Relaxed structures from a DFT study of these cases:
- a 2-atom Co cluster on α-cristobalite SiO2(101) with 4.9 Si-CH3 per nm²
- a single Co adatom on α-cristobalite SiO2(101) with 4.9 Si-CH3 per nm²
- a 3-atom Co cluster on α-cristobalite SiO2(101) with 4.9 Si-CH3 per nm²
- a 4-atom Co cluster on α-cristobalite SiO2(101) with 4.9 Si-CH3 per nm²
- a 5-atom Co cluster on α-cristobalite SiO2(101) with 4.9 Si-CH3 per nm²
- a 6-atom Co cluster on α-cristobalite SiO2(101) with 4.9 Si-CH3 per nm²

They can include metastable forms and reference structures, such as a clean host or a free molecule. Learned potentials proposed many of the starting structures, and made any amorphous part.

A slab (C8Co2H32O56Si32, net moment 4 μB), relaxed in rev-vdW-DF2 with the first 40 atoms held:
130
Lattice="12.8567 0 0 -2.0524 12.6918 0 0 0 27.8" pbc="T T F"
H 7.08 2.814 2
H 3.353 5.987 2
H -0.375 9.16 2
H 8.755 12.333 2
H 1.73 0.184 2.474
H 10.859 3.357 2.474
H 7.132 6.53 2.474
H 3.405 9.703 2.474
O 5.86 1.102 3.332
O 2.133 4.275 3.332
O 11.262 7.448 3.332
O 7.535 10.621 3.332
Si 6.589 2.542 3.355
Si 2.862 5.715 3.355
Si -0.866 8.888 3.355
Si 8.264 12.061 3.355
Si 2.254 0.294 3.843
O 9.266 0.518 3.774
Si 11.383 3.467 3.843
O 5.539 3.691 3.774
Si 7.656 6.64 3.843
O 1.812 6.864 3.774
Si 3.929 9.813 3.843
O 10.942 10.037 3.774
O 0 2.816 3.898
O 9.129 5.989 3.898
O 5.402 9.162 3.898
O 1.675 12.335 3.898
Si 5.232 0.017 4.345
O 2.383 1.84 4.29
Si 1.505 3.19 4.345
O 11.512 5.013 4.29
Si 10.634 6.363 4.345
O 7.785 8.186 4.29
Si 6.907 9.536 4.345
O 4.058 11.359 4.29
O 7.806 2.577 4.414
O 4.078 5.75 4.414
O 0.351 8.923 4.414
O 9.48 12.096 4.414
Si 9.104 1.716 4.86
O 10.416 2.673 4.891
Si 5.377 4.889 4.861
O 6.688 5.849 4.891
Si 1.65 8.062 4.859
O 2.963 9.018 4.89
Si 10.778 11.233 4.866
O -0.768 12.191 4.895
O 5.289 0.667 5.842
O 6.934 10.169 5.844
O 1.54 3.804 5.855
O 10.691 6.985 5.85
O 8.883 1.102 6.344
O 1.418 7.462 6.345
O 5.159 4.287 6.35
O 10.571 10.623 6.369
Si 4.747 0.364 7.343
O 1.97 11.601 7.303
O 0.274 2.093 7.418
Si 1.015 3.539 7.369
O 9.419 5.283 7.42
Si 10.173 6.715 7.363
Si 6.443 9.912 7.366
O 5.762 8.447 7.477
O 11.015 0.546 7.839
Si 9.554 1.259 7.816
O 3.677 1.5 7.798
O 7.308 3.731 7.822
Si 5.836 4.419 7.823
O -0.036 4.702 7.794
O 3.597 6.923 7.768
Si 2.12 7.602 7.805
O 9.112 7.886 7.759
Si -1.591 10.777 7.829
O 5.375 11.048 7.808
O -0.127 10.09 7.883
O 9.749 2.816 8.245
O 6.005 5.972 8.291
O 2.304 9.158 8.254
O -1.475 12.32 8.303
O 5.947 0.405 8.448
Si 12.49 0.969 8.411
O 2.242 3.593 8.441
Si 8.789 4.135 8.393
O 11.392 6.794 8.442
Si 5.057 7.302 8.405
O 7.724 10.04 8.377
Si 1.39 10.509 8.373
O 8.578 0.537 8.892
Si 3.544 2.709 8.898
O 4.878 3.653 8.884
Si -0.161 5.903 8.908
O 1.178 6.839 8.881
Si 8.925 9.059 8.871
O 10.345 9.945 8.943
Si 5.218 12.251 8.909
C 1.396 11.184 10.092
C 12.375 1.509 10.179
C 8.67 4.648 10.17
C 4.843 7.817 10.172
H 4.059 8.585 10.241
H 0.532 11.849 10.231
H 11.528 2.198 10.306
H 7.838 5.353 10.305
H 2.305 11.763 10.303
H 0.425 2.02 10.527
H 9.586 5.127 10.543
H 7.831 7.618 10.515
C 3.35 2.115 10.639
C -0.359 5.267 10.63
H 5.757 8.222 10.626
C 8.591 8.411 10.567
C 5.074 11.621 10.642
H 11.708 4.508 10.706
Co -1.426 9.305 10.671
H 12.205 0.633 10.824
H 2.537 1.387 10.754
H 8.465 3.763 10.793
H 4.518 6.952 10.769
H 1.298 10.374 10.832
H 4.28 10.874 10.766
H 6.029 11.158 10.936
H 4.282 1.639 10.979
H 0.585 4.814 10.968
H 9.498 7.976 11.028
H 8.23 9.206 11.235
H 3.146 2.97 11.302
H -0.601 6.102 11.307
H 4.881 12.453 11.337
Co -0.654 8.921 12.453

A slab (C8Co2H32O56Si32, net moment 4 μB), relaxed in PBEsol with the first 40 atoms held:
130
Lattice="12.8567 0 0 -2.0524 12.6918 0 0 0 27.8" pbc="T T F"
H 7.08 2.814 2
H 3.353 5.987 2
H -0.375 9.16 2
H 8.755 12.333 2
H 1.73 0.184 2.474
H 10.859 3.357 2.474
H 7.132 6.53 2.474
H 3.405 9.703 2.474
O 5.86 1.102 3.332
O 2.133 4.275 3.332
O 11.262 7.448 3.332
O 7.535 10.621 3.332
Si 6.589 2.542 3.355
Si 2.862 5.715 3.355
Si -0.866 8.888 3.355
Si 8.264 12.061 3.355
Si 2.254 0.294 3.843
O 9.266 0.518 3.774
Si 11.383 3.467 3.843
O 5.539 3.691 3.774
Si 7.656 6.64 3.843
O 1.812 6.864 3.774
Si 3.929 9.813 3.843
O 10.942 10.037 3.774
O 0 2.816 3.898
O 9.129 5.989 3.898
O 5.402 9.162 3.898
O 1.675 12.335 3.898
Si 5.232 0.017 4.345
O 2.383 1.84 4.29
Si 1.505 3.19 4.345
O 11.512 5.013 4.29
Si 10.634 6.363 4.345
O 7.785 8.186 4.29
Si 6.907 9.536 4.345
O 4.058 11.359 4.29
O 7.806 2.577 4.414
O 4.078 5.75 4.414
O 0.351 8.923 4.414
O 9.48 12.096 4.414
Si 9.106 1.718 4.854
O 10.415 2.674 4.882
Si 5.378 4.893 4.855
O 6.688 5.844 4.884
Si 1.651 8.066 4.854
O 2.959 9.021 4.881
Si 10.78 11.238 4.855
O -0.768 12.194 4.881
O 6.951 10.161 5.847
O 5.291 0.616 5.854
O 1.542 3.802 5.853
O 10.676 6.97 5.854
O 8.886 1.126 6.343
O 1.441 7.471 6.343
O 10.566 10.654 6.348
O 5.166 4.31 6.361
Si 4.765 0.39 7.367
O 0.273 2.129 7.44
Si 1.014 3.563 7.366
O 9.373 5.297 7.411
Si 10.142 6.721 7.365
O 5.645 8.478 7.369
Si 6.415 9.902 7.355
O 1.898 11.69 7.455
O 3.775 1.626 7.729
O 11.015 0.595 7.838
Si 9.549 1.285 7.815
Si 5.841 4.506 7.819
O -0.011 4.741 7.787
Si 2.088 7.649 7.82
O 9.109 7.901 7.77
Si -1.644 10.807 7.829
O 5.382 11.076 7.783
O 7.277 3.777 7.896
O 3.549 6.947 7.872
O -0.18 10.113 7.864
O 2.263 9.21 8.235
O 9.714 2.839 8.251
O 5.982 6.049 8.275
O -1.472 12.36 8.279
Si 12.489 0.992 8.414
O 2.245 3.624 8.433
Si 8.782 4.168 8.424
Si 5.03 7.384 8.406
O 7.623 9.934 8.442
Si 1.301 10.518 8.417
O 5.971 0.435 8.453
O 11.349 6.766 8.453
O 8.591 0.541 8.887
Si 3.533 2.741 8.879
O 4.845 3.779 8.937
Si -0.179 5.927 8.899
O 1.109 6.924 8.886
Si 8.941 9.078 8.89
O 10.239 10.064 8.888
Si 5.233 12.259 8.899
C 4.967 7.97 10.148
C 12.373 1.529 10.176
C 8.742 4.695 10.188
C 1.218 11.009 10.194
H 11.592 2.299 10.276
H 4.133 8.678 10.274
H 0.398 11.728 10.347
H 7.923 5.412 10.365
H 9.687 5.161 10.507
H 5.897 8.47 10.455
H 2.542 1.302 10.61
H 0.458 1.949 10.558
C 3.362 2.037 10.57
C -0.328 5.292 10.623
C 8.763 8.432 10.607
H 2.149 11.473 10.55
C 5.054 11.641 10.625
H 11.745 4.527 10.727
H 7.937 7.712 10.707
H 4.224 10.929 10.736
H 12.091 0.675 10.811
H 8.542 3.828 10.836
Co 5.168 4.441 10.844
H 4.809 7.105 10.825
H 1.012 10.124 10.817
H 4.293 1.527 10.862
H 0.63 4.848 10.934
H 9.693 7.925 10.908
H 5.98 11.132 10.936
H 3.173 2.829 11.318
H -0.554 6.117 11.317
H 8.588 9.259 11.312
H 4.886 12.485 11.313
Co 5.46 4.981 12.705

A slab (C8Co2H32O56Si32, net moment 4 μB), relaxed in rev-vdW-DF2 with the first 40 atoms held:
130
Lattice="12.8567 0 0 -2.0524 12.6918 0 0 0 27.8" pbc="T T F"
H 7.08 2.814 2
H 3.353 5.987 2
H -0.375 9.16 2
H 8.755 12.333 2
H 1.73 0.184 2.474
H 10.859 3.357 2.474
H 7.132 6.53 2.474
H 3.405 9.703 2.474
O 5.86 1.102 3.332
O 2.133 4.275 3.332
O 11.262 7.448 3.332
O 7.535 10.621 3.332
Si 6.589 2.542 3.355
Si 2.862 5.715 3.355
Si -0.866 8.888 3.355
Si 8.264 12.061 3.355
Si 2.254 0.294 3.843
O 9.266 0.518 3.774
Si 11.383 3.467 3.843
O 5.539 3.691 3.774
Si 7.656 6.64 3.843
O 1.812 6.864 3.774
Si 3.929 9.813 3.843
O 10.942 10.037 3.774
O 0 2.816 3.898
O 9.129 5.989 3.898
O 5.402 9.162 3.898
O 1.675 12.335 3.898
Si 5.232 0.017 4.345
O 2.383 1.84 4.29
Si 1.505 3.19 4.345
O 11.512 5.013 4.29
Si 10.634 6.363 4.345
O 7.785 8.186 4.29
Si 6.907 9.536 4.345
O 4.058 11.359 4.29
O 7.806 2.577 4.414
O 4.078 5.75 4.414
O 0.351 8.923 4.414
O 9.48 12.096 4.414
Si 9.104 1.715 4.859
O 10.416 2.672 4.892
Si 5.376 4.889 4.863
O 6.689 5.843 4.894
Si 1.649 8.062 4.859
O 2.96 9.021 4.891
Si 10.778 11.235 4.861
O -0.766 12.193 4.891
O 6.95 10.176 5.846
O 5.3 0.626 5.853
O 1.543 3.816 5.851
O 10.683 6.986 5.853
O 8.872 1.103 6.341
O 1.428 7.446 6.34
O 10.552 10.634 6.349
O 5.158 4.295 6.368
Si 4.757 0.397 7.363
O 0.275 2.123 7.427
Si 1.005 3.569 7.362
O 9.371 5.291 7.38
Si 10.133 6.725 7.36
O 5.652 8.468 7.353
Si 6.406 9.906 7.353
O 1.898 11.687 7.445
O 3.752 1.63 7.71
O 11.021 0.562 7.814
Si 9.556 1.263 7.807
Si 5.841 4.481 7.829
O -0.035 4.739 7.783
Si 2.094 7.626 7.812
O 9.086 7.897 7.769
O -0.174 10.081 7.84
Si -1.638 10.785 7.824
O 5.358 11.07 7.791
O 7.282 3.749 7.895
O 3.555 6.913 7.85
O 9.738 2.825 8.223
O 2.286 9.194 8.205
O 5.995 6.031 8.279
O -1.45 12.345 8.262
Si 12.496 0.972 8.395
O 2.234 3.64 8.439
Si 8.798 4.153 8.4
Si 5.036 7.366 8.388
O 7.613 9.944 8.449
Si 1.31 10.496 8.396
O 5.957 0.447 8.462
O 11.332 6.768 8.465
O 8.593 0.534 8.89
Si 3.517 2.737 8.876
Si -0.19 5.926 8.905
O 1.108 6.919 8.889
Si 8.93 9.077 8.895
O 10.243 10.053 8.894
Si 5.221 12.263 8.907
O 4.845 3.757 8.953
C 4.939 7.979 10.128
C 12.354 1.502 10.165
C 8.775 4.689 10.168
H 4.105 8.691 10.218
C 1.207 10.958 10.188
H 11.55 2.244 10.267
H 7.953 5.397 10.352
H 0.362 11.641 10.355
H 2.521 1.211 10.517
C 3.311 1.977 10.546
H 9.714 5.17 10.472
H 5.859 8.483 10.453
H 0.421 1.944 10.561
C -0.317 5.277 10.632
C 8.751 8.423 10.615
H 2.118 11.446 10.559
C 5.049 11.651 10.643
H 11.78 4.493 10.739
H 7.939 7.69 10.708
H 12.093 0.634 10.79
H 8.6 3.822 10.823
H 4.756 7.135 10.816
H 1.032 10.052 10.788
H 4.234 10.925 10.761
H 4.245 1.488 10.861
Co 5.221 4.383 10.923
H 0.655 4.857 10.932
H 9.687 7.933 10.922
H 5.984 11.164 10.958
H 3.05 2.725 11.31
H -0.559 6.091 11.332
H 8.556 9.246 11.319
H 4.864 12.497 11.322
Co 5.51 4.89 12.809

A slab (C8Co3H32O56Si32, net moment 7 μB), relaxed in r2SCAN+rVV10 with the first 40 atoms held:
131
Lattice="12.8567 0 0 -2.0524 12.6918 0 0 0 27.8" pbc="T T F"
H 7.08 2.814 2
H 3.353 5.987 2
H -0.375 9.16 2
H 8.755 12.333 2
H 1.73 0.184 2.474
H 10.859 3.357 2.474
H 7.132 6.53 2.474
H 3.405 9.703 2.474
O 5.86 1.102 3.332
O 2.133 4.275 3.332
O 11.262 7.448 3.332
O 7.535 10.621 3.332
Si 6.589 2.542 3.355
Si 2.862 5.715 3.355
Si -0.866 8.888 3.355
Si 8.264 12.061 3.355
Si 2.254 0.294 3.843
O 9.266 0.518 3.774
Si 11.383 3.467 3.843
O 5.539 3.691 3.774
Si 7.656 6.64 3.843
O 1.812 6.864 3.774
Si 3.929 9.813 3.843
O 10.942 10.037 3.774
O 0 2.816 3.898
O 9.129 5.989 3.898
O 5.402 9.162 3.898
O 1.675 12.335 3.898
Si 5.232 0.017 4.345
O 2.383 1.84 4.29
Si 1.505 3.19 4.345
O 11.512 5.013 4.29
Si 10.634 6.363 4.345
O 7.785 8.186 4.29
Si 6.907 9.536 4.345
O 4.058 11.359 4.29
O 7.806 2.577 4.414
O 4.078 5.75 4.414
O 0.351 8.923 4.414
O 9.48 12.096 4.414
Si 9.104 1.719 4.842
Si 5.374 4.892 4.843
Si 1.648 8.066 4.843
Si 10.778 11.239 4.844
O 10.409 2.672 4.865
O 6.681 5.842 4.869
O 2.953 9.019 4.865
O -0.774 12.194 4.865
O 5.291 0.631 5.839
O 1.538 3.814 5.836
O 10.688 7 5.832
O 6.946 10.156 5.839
O 8.888 1.125 6.322
O 5.165 4.297 6.338
O 1.44 7.464 6.322
O 10.571 10.648 6.327
Si 4.768 0.377 7.342
Si 1.032 3.569 7.345
O 9.412 5.288 7.317
Si 10.153 6.724 7.329
Si 6.417 9.897 7.343
O 0.32 2.128 7.434
O 5.658 8.471 7.368
O 1.931 11.664 7.398
O 3.749 1.576 7.723
O 11.029 0.616 7.784
Si 9.558 1.281 7.783
O 7.306 3.797 7.836
Si 5.854 4.481 7.782
O 0 4.726 7.777
O 3.55 6.946 7.83
Si 2.09 7.635 7.79
O 9.111 7.876 7.763
O -0.169 10.123 7.824
Si -1.636 10.797 7.799
O 5.392 11.069 7.768
O 9.716 2.836 8.204
O 5.96 6.019 8.235
O 2.255 9.192 8.196
O -1.482 12.348 8.24
Si 8.815 4.179 8.339
O 5.978 0.426 8.412
Si 12.5 0.986 8.37
O 2.296 3.653 8.365
O 11.358 6.752 8.41
Si 5.03 7.357 8.366
O 7.637 9.924 8.405
Si 1.317 10.51 8.36
O 8.602 0.53 8.839
Si 3.539 2.732 8.828
O 1.113 6.907 8.847
O 10.251 10.04 8.841
O 4.909 3.681 8.884
Si -0.176 5.923 8.867
Si 8.947 9.072 8.857
Si 5.24 12.262 8.867
C 12.353 1.521 10.129
C 8.792 4.794 10.072
C 4.953 7.925 10.113
C 1.239 11.034 10.126
H 11.533 2.236 10.225
H 7.928 5.445 10.234
H 4.111 8.609 10.241
H 9.685 5.368 10.325
H 0.389 11.7 10.281
H 5.858 8.447 10.428
H 2.51 1.311 10.52
H 0.398 1.997 10.515
C 3.299 2.066 10.523
H 2.139 11.556 10.454
C -0.335 5.281 10.583
C 8.765 8.441 10.575
C 5.061 11.632 10.582
H 11.749 4.518 10.677
H 7.962 7.711 10.673
H 4.257 10.903 10.682
H 12.12 0.665 10.765
Co 5.69 3.656 10.769
H 8.702 3.964 10.78
H 4.806 7.071 10.781
H 1.098 10.162 10.77
H 4.208 1.581 10.898
H 0.615 4.838 10.893
H 9.694 7.962 10.893
H 5.99 11.153 10.899
H 3.022 2.847 11.236
H -0.566 6.088 11.281
H 8.563 9.264 11.264
H 4.864 12.464 11.265
Co 6.82 2.698 12.528
Co 5.74 4.665 12.778

A slab (C8Co3H32O56Si32, net moment 5 μB), relaxed in r2SCAN+rVV10 with the first 40 atoms held:
131
Lattice="12.8567 0 0 -2.0524 12.6918 0 0 0 27.8" pbc="T T F"
H 7.08 2.814 2
H 3.353 5.987 2
H -0.375 9.16 2
H 8.755 12.333 2
H 1.73 0.184 2.474
H 10.859 3.357 2.474
H 7.132 6.53 2.474
H 3.405 9.703 2.474
O 5.86 1.102 3.332
O 2.133 4.275 3.332
O 11.262 7.448 3.332
O 7.535 10.621 3.332
Si 6.589 2.542 3.355
Si 2.862 5.715 3.355
Si -0.866 8.888 3.355
Si 8.264 12.061 3.355
Si 2.254 0.294 3.843
O 9.266 0.518 3.774
Si 11.383 3.467 3.843
O 5.539 3.691 3.774
Si 7.656 6.64 3.843
O 1.812 6.864 3.774
Si 3.929 9.813 3.843
O 10.942 10.037 3.774
O 0 2.816 3.898
O 9.129 5.989 3.898
O 5.402 9.162 3.898
O 1.675 12.335 3.898
Si 5.232 0.017 4.345
O 2.383 1.84 4.29
Si 1.505 3.19 4.345
O 11.512 5.013 4.29
Si 10.634 6.363 4.345
O 7.785 8.186 4.29
Si 6.907 9.536 4.345
O 4.058 11.359 4.29
O 7.806 2.577 4.414
O 4.078 5.75 4.414
O 0.351 8.923 4.414
O 9.48 12.096 4.414
Si 9.102 1.721 4.844
Si 5.373 4.892 4.843
Si 1.647 8.066 4.843
Si 10.778 11.238 4.843
O 10.411 2.667 4.867
O 6.679 5.843 4.867
O 2.953 9.018 4.863
O -0.775 12.194 4.864
O 5.275 0.652 5.83
O 1.539 3.804 5.839
O 10.695 7.036 5.816
O 6.972 10.133 5.842
O 8.893 1.148 6.344
O 5.155 4.295 6.333
O 1.438 7.47 6.326
O 10.569 10.646 6.326
Si 4.758 0.359 7.327
O 9.527 5.25 7.262
Si 10.198 6.716 7.316
O 1.942 11.635 7.342
Si 1.076 3.56 7.363
O 5.662 8.503 7.439
Si 6.463 9.9 7.352
O 0.367 2.116 7.478
O 7.367 3.864 7.714
O 5.49 11.126 7.729
O 11.041 0.638 7.8
Si 9.581 1.313 7.79
O 3.74 1.53 7.779
Si 5.884 4.476 7.76
O 0.037 4.707 7.805
O 3.568 6.951 7.802
Si 2.105 7.631 7.788
O 9.122 7.817 7.809
O -0.153 10.112 7.801
Si -1.623 10.776 7.792
O 5.97 6.015 8.214
O 2.269 9.185 8.211
O -1.486 12.323 8.249
O 9.711 2.844 8.283
Si 8.838 4.228 8.324
Si 1.33 10.507 8.337
O 5.985 0.377 8.373
Si 12.524 0.977 8.396
O 2.361 3.662 8.352
O 11.422 6.777 8.373
Si 5.037 7.34 8.378
O 7.689 9.916 8.404
O 10.294 9.992 8.837
O 8.617 0.559 8.898
Si 3.589 2.732 8.85
O 4.989 3.631 8.865
Si -0.146 5.922 8.871
O 1.159 6.887 8.861
Si 8.979 9.042 8.874
Si 5.234 12.246 8.874
C 8.846 4.999 9.995
H 9.661 5.72 10.09
C 1.255 11.084 10.086
C 12.368 1.486 10.159
H 7.905 5.526 10.163
C 4.939 7.796 10.16
H 0.439 11.799 10.204
H 11.604 2.261 10.26
H 4.048 8.395 10.356
H 4.332 10.616 10.44
H 2.176 11.569 10.413
Co 8.067 1.732 10.489
Co 6.159 2.973 10.454
H 5.805 8.365 10.501
C 5.029 11.455 10.52
H 2.565 1.379 10.614
H 0.439 1.879 10.576
C 3.331 2.155 10.577
C -0.365 5.299 10.587
C 8.776 8.49 10.616
H 11.657 4.602 10.672
H 7.966 7.774 10.746
H 12.056 0.637 10.77
H 8.929 4.254 10.793
H 4.872 6.889 10.767
H 1.059 10.242 10.753
H 0.541 4.783 10.911
H 5.988 11.061 10.867
H 4.252 1.727 11.002
H 9.695 8.022 10.975
H 3.023 2.978 11.226
H -0.543 6.124 11.28
H 8.575 9.356 11.251
H 4.66 12.155 11.273
Co 7.198 2.574 12.383

A slab (C8Co3H32O56Si32, net moment 5 μB), relaxed in r2SCAN+rVV10 with the first 40 atoms held:
131
Lattice="12.8567 0 0 -2.0524 12.6918 0 0 0 27.8" pbc="T T F"
H 7.08 2.814 2
H 3.353 5.987 2
H -0.375 9.16 2
H 8.755 12.333 2
H 1.73 0.184 2.474
H 10.859 3.357 2.474
H 7.132 6.53 2.474
H 3.405 9.703 2.474
O 5.86 1.102 3.332
O 2.133 4.275 3.332
O 11.262 7.448 3.332
O 7.535 10.621 3.332
Si 6.589 2.542 3.355
Si 2.862 5.715 3.355
Si -0.866 8.888 3.355
Si 8.264 12.061 3.355
Si 2.254 0.294 3.843
O 9.266 0.518 3.774
Si 11.383 3.467 3.843
O 5.539 3.691 3.774
Si 7.656 6.64 3.843
O 1.812 6.864 3.774
Si 3.929 9.813 3.843
O 10.942 10.037 3.774
O 0 2.816 3.898
O 9.129 5.989 3.898
O 5.402 9.162 3.898
O 1.675 12.335 3.898
Si 5.232 0.017 4.345
O 2.383 1.84 4.29
Si 1.505 3.19 4.345
O 11.512 5.013 4.29
Si 10.634 6.363 4.345
O 7.785 8.186 4.29
Si 6.907 9.536 4.345
O 4.058 11.359 4.29
O 7.806 2.577 4.414
O 4.078 5.75 4.414
O 0.351 8.923 4.414
O 9.48 12.096 4.414
Si 9.103 1.721 4.84
Si 5.375 4.893 4.841
Si 1.648 8.065 4.839
Si 10.777 11.238 4.844
O 10.406 2.673 4.862
O 6.679 5.846 4.863
O 2.952 9.019 4.864
O -0.773 12.188 4.864
O 5.276 0.638 5.841
O 1.545 3.822 5.834
O 10.692 6.971 5.84
O 6.939 10.152 5.841
O 8.895 1.119 6.318
O 5.161 4.299 6.321
O 1.428 7.468 6.318
O 10.58 10.642 6.336
Si 4.732 0.389 7.338
O 0.214 2.165 7.344
Si 0.998 3.573 7.332
Si 10.149 6.737 7.337
Si 6.384 9.906 7.334
O 1.907 11.658 7.349
O 9.349 5.342 7.406
O 5.625 8.486 7.383
O 9.148 7.958 7.693
O 5.375 11.09 7.75
O 10.992 0.611 7.85
Si 9.535 1.302 7.788
O 3.703 1.555 7.761
O 7.265 3.78 7.834
Si 5.803 4.462 7.792
O -0.014 4.758 7.755
O 3.536 6.938 7.826
Si 2.078 7.625 7.785
Si -1.633 10.861 7.799
O -0.19 10.146 7.891
O 9.697 2.862 8.183
O 5.964 6.019 8.211
O 2.245 9.187 8.188
O -1.484 12.414 8.181
Si 1.33 10.514 8.331
O 5.923 0.396 8.433
Si 12.478 1.044 8.358
O 2.209 3.586 8.406
Si 8.753 4.173 8.361
O 11.344 6.777 8.424
Si 5.021 7.335 8.355
O 7.597 9.932 8.411
O 8.542 0.583 8.835
O 4.825 3.727 8.84
Si 8.907 9.082 8.823
Si 3.528 2.748 8.856
Si -0.189 5.933 8.866
O 1.103 6.916 8.85
O 10.192 10.135 8.865
Si 5.215 12.274 8.857
C 12.432 1.619 10.102
C 8.678 4.678 10.132
C 4.935 7.878 10.116
C 1.373 11.094 10.099
H 4.091 8.558 10.249
H 0.644 11.955 10.157
H 11.539 2.227 10.265
H 7.84 5.359 10.291
H 0.445 2.22 10.37
H 2.348 11.485 10.399
H 9.586 5.178 10.471
H 5.835 8.394 10.453
C 8.779 8.384 10.518
C 3.359 2.116 10.575
C -0.36 5.295 10.58
H 7.975 7.647 10.578
C 5.103 11.615 10.572
H 2.52 1.429 10.704
H 11.714 4.543 10.672
H 1.151 10.193 10.738
H 4.395 10.793 10.67
H 12.394 0.758 10.782
H 8.518 3.8 10.762
H 4.77 7.016 10.767
H 9.714 7.888 10.794
Co 10.552 10.636 10.802
H 4.272 1.592 10.866
H 0.58 4.838 10.899
H 6.086 11.248 10.876
H 3.219 2.946 11.271
H -0.582 6.114 11.268
H 8.583 9.159 11.271
H 4.816 12.402 11.274
Co -0.215 11.134 11.515
Co 10.854 11.303 12.852

A slab (C8Co3H32O56Si32, net moment 5 μB), relaxed in r2SCAN+rVV10 with the first 40 atoms held:
131
Lattice="12.8567 0 0 -2.0524 12.6918 0 0 0 27.8" pbc="T T F"
H 7.08 2.814 2
H 3.353 5.987 2
H -0.375 9.16 2
H 8.755 12.333 2
H 1.73 0.184 2.474
H 10.859 3.357 2.474
H 7.132 6.53 2.474
H 3.405 9.703 2.474
O 5.86 1.102 3.332
O 2.133 4.275 3.332
O 11.262 7.448 3.332
O 7.535 10.621 3.332
Si 6.589 2.542 3.355
Si 2.862 5.715 3.355
Si -0.866 8.888 3.355
Si 8.264 12.061 3.355
Si 2.254 0.294 3.843
O 9.266 0.518 3.774
Si 11.383 3.467 3.843
O 5.539 3.691 3.774
Si 7.656 6.64 3.843
O 1.812 6.864 3.774
Si 3.929 9.813 3.843
O 10.942 10.037 3.774
O 0 2.816 3.898
O 9.129 5.989 3.898
O 5.402 9.162 3.898
O 1.675 12.335 3.898
Si 5.232 0.017 4.345
O 2.383 1.84 4.29
Si 1.505 3.19 4.345
O 11.512 5.013 4.29
Si 10.634 6.363 4.345
O 7.785 8.186 4.29
Si 6.907 9.536 4.345
O 4.058 11.359 4.29
O 7.806 2.577 4.414
O 4.078 5.75 4.414
O 0.351 8.923 4.414
O 9.48 12.096 4.414
Si 9.104 1.722 4.835
Si 5.375 4.892 4.843
Si 1.65 8.065 4.844
Si 10.778 11.239 4.842
O 10.408 2.674 4.868
O 6.68 5.845 4.866
O 2.953 9.022 4.865
O -0.774 12.193 4.864
O 5.289 0.65 5.835
O 1.554 3.818 5.836
O 6.962 10.157 5.836
O 10.612 6.963 5.852
O 8.908 1.109 6.314
O 5.161 4.288 6.322
O 1.469 7.458 6.326
O 10.573 10.64 6.322
Si 4.815 0.353 7.347
Si 1.058 3.521 7.342
O 5.75 8.382 7.348
Si 6.441 9.831 7.321
O 0.366 2.063 7.358
Si 10.119 6.755 7.384
O 2.094 11.584 7.386
O 9.404 5.304 7.504
O -0.066 10.126 7.689
O 11.09 0.604 7.76
Si 9.615 1.247 7.754
O 3.748 1.466 7.818
O 7.31 3.724 7.761
Si 5.846 4.404 7.779
O -0.003 4.647 7.798
O 3.604 6.909 7.819
Si 2.134 7.581 7.793
O 9.101 7.92 7.838
Si -1.557 10.737 7.761
O 5.361 10.956 7.756
O 9.708 2.781 8.236
O 6.009 5.944 8.246
O 2.297 9.125 8.249
O -1.444 12.285 8.238
Si 12.574 0.943 8.336
Si 1.386 10.469 8.326
O 6.072 0.422 8.378
O 2.294 3.567 8.387
Si 8.764 4.108 8.383
O 11.413 6.774 8.366
Si 5.095 7.282 8.35
O 7.669 9.943 8.397
O 8.707 0.36 8.781
O 4.905 3.636 8.841
Si -0.169 5.889 8.84
O 1.168 6.812 8.83
O 10.447 9.876 8.812
Si 5.268 12.181 8.818
Si 3.582 2.699 8.868
Si 9.007 9.113 9.014
Co 7.655 11.399 9.965
C 12.544 1.564 10.091
C 5.043 7.891 10.091
C 1.223 11.032 10.074
H 0.463 11.811 10.146
C 8.587 4.488 10.179
H 4.207 8.582 10.215
H 0.376 2.397 10.255
H 11.542 1.909 10.368
H 7.743 5.157 10.352
H 5.957 8.415 10.384
H 8.112 7.347 10.482
H 2.155 11.433 10.476
C 3.366 2.101 10.595
H 11.673 4.534 10.635
H 9.475 4.948 10.613
C -0.396 5.284 10.566
H 9.884 7.397 10.556
C 8.977 8.008 10.568
C 5.136 11.59 10.561
H 2.527 1.413 10.693
H 8.39 3.558 10.719
H 0.909 10.201 10.711
H 4.367 10.82 10.65
H 0.004 0.758 10.78
H 4.892 7.059 10.782
H 4.268 1.579 10.922
H 0.532 4.832 10.925
H 6.058 11.127 11.007
H -0.644 6.107 11.239
Co 9.08 10.098 11.162
H 4.883 12.417 11.229
H 3.201 2.939 11.276
Co 9.138 12.368 11.404
H 8.861 8.421 11.621
